Relaxed surfaces of KN22Ti22 (P4/mmm)

Miller indices refer to the conventional cell with roughly a = 4.2 Å, c = 27.0 Å. A slab's termination, or an adsorbate's site, needn't be the most stable one. Unless it was free, the lattice is the bulk crystal's, which may come from another functional.

A (001) slab (2 K, 44 N and 44 Ti atoms), relaxed in r2SCAN:
90
Lattice="4.2132 0 0 0 8.4263 0 0 0 42.9323" pbc="T T F"
K 0 0 7.857
N 0 0 10.774
N 2.107 2.113 10.812
N 0 4.213 10.817
N 2.107 6.313 10.812
Ti 2.107 0 10.971
Ti 0 2.129 10.992
Ti 2.107 4.213 10.995
Ti 0 6.297 10.992
Ti 0 0 12.986
N 2.107 0 12.971
N 0 2.108 12.98
Ti 2.107 2.096 13.003
Ti 0 4.213 13.012
N 2.107 4.213 12.983
N 0 6.319 12.98
Ti 2.107 6.331 13.003
N 0 0 15.115
Ti 2.107 0 15.088
Ti 0 2.108 15.086
N 2.107 2.107 15.12
N 0 4.213 15.123
Ti 2.107 4.213 15.088
Ti 0 6.319 15.086
N 2.107 6.319 15.12
Ti 0 0 17.249
N 2.107 0 17.21
N 0 2.106 17.21
Ti 2.107 2.104 17.246
Ti 0 4.213 17.247
N 2.107 4.213 17.212
N 0 6.321 17.21
Ti 2.107 6.322 17.246
Ti 2.107 0 19.331
Ti 0 2.107 19.332
Ti 2.107 4.213 19.332
Ti 0 6.32 19.332
N 0 0 19.356
N 2.107 2.107 19.356
N 0 4.213 19.357
N 2.107 6.32 19.356
Ti 0 0 21.466
N 2.107 0 21.466
N 0 2.107 21.466
Ti 2.107 2.107 21.466
Ti 0 4.213 21.467
N 2.107 4.213 21.467
N 0 6.32 21.466
Ti 2.107 6.32 21.466
N 0 0 23.576
Ti 2.107 0 23.6
Ti 0 2.107 23.6
N 2.107 2.106 23.576
N 0 4.213 23.576
Ti 2.107 4.213 23.602
Ti 0 6.32 23.6
N 2.107 6.32 23.576
Ti 0 0 25.686
N 2.107 0 25.72
N 0 2.107 25.722
Ti 2.107 2.109 25.686
Ti 0 4.213 25.683
N 2.107 4.213 25.723
N 0 6.319 25.722
Ti 2.107 6.318 25.686
N 0 0 27.809
Ti 2.107 0 27.845
Ti 0 2.105 27.846
N 2.107 2.106 27.812
N 0 4.213 27.817
Ti 2.107 4.213 27.845
Ti 0 6.321 27.846
N 2.107 6.32 27.812
Ti 0 0 29.92
N 2.107 0 29.949
Ti 2.107 2.117 29.929
Ti 0 4.213 29.947
Ti 2.107 6.309 29.929
N 0 2.106 29.953
N 2.107 4.213 29.961
N 0 6.321 29.953
Ti 2.107 0 31.937
Ti 0 2.084 31.941
Ti 0 6.342 31.941
Ti 2.107 4.213 31.962
N 0 0 32.115
N 2.107 2.1 32.12
N 2.107 6.327 32.12
N 0 4.213 32.159
K 0 4.213 35.076

A (001) slab (1 K, 22 N and 22 Ti atoms), relaxed in r2SCAN with the first 32 atoms held:
45
Lattice="4.2132 0 0 0 4.2132 0 0 0 39.9378" pbc="T T F"
Ti 0 0 12.996
N 2.107 0 12.978
N 0 2.107 12.978
Ti 2.107 2.107 13.005
N 0 0 15.118
Ti 2.107 0 15.088
Ti 0 2.107 15.088
N 2.107 2.107 15.121
Ti 0 0 17.248
N 2.107 0 17.211
N 0 2.107 17.211
Ti 2.107 2.107 17.244
Ti 2.107 0 19.335
Ti 0 2.107 19.335
N 0 0 19.356
N 2.107 2.107 19.355
Ti 0 0 21.466
N 2.107 0 21.466
N 0 2.107 21.466
Ti 2.107 2.107 21.466
N 0 0 23.576
Ti 2.107 0 23.597
Ti 0 2.107 23.597
N 2.107 2.107 23.577
Ti 0 0 25.684
N 2.107 0 25.722
N 0 2.107 25.722
Ti 2.107 2.107 25.688
N 0 0 27.814
Ti 2.107 0 27.844
Ti 0 2.107 27.844
N 2.107 2.107 27.812
K 0 0 7.799
N 0 0 10.773
N 2.107 2.107 10.821
Ti 2.107 0 10.986
Ti 0 2.107 10.986
Ti 0 0 29.928
Ti 2.107 2.107 29.927
N 2.107 0 29.955
N 0 2.107 29.955
Ti 2.107 0 31.943
Ti 0 2.107 31.943
N 0 0 32.116
N 2.107 2.107 32.116
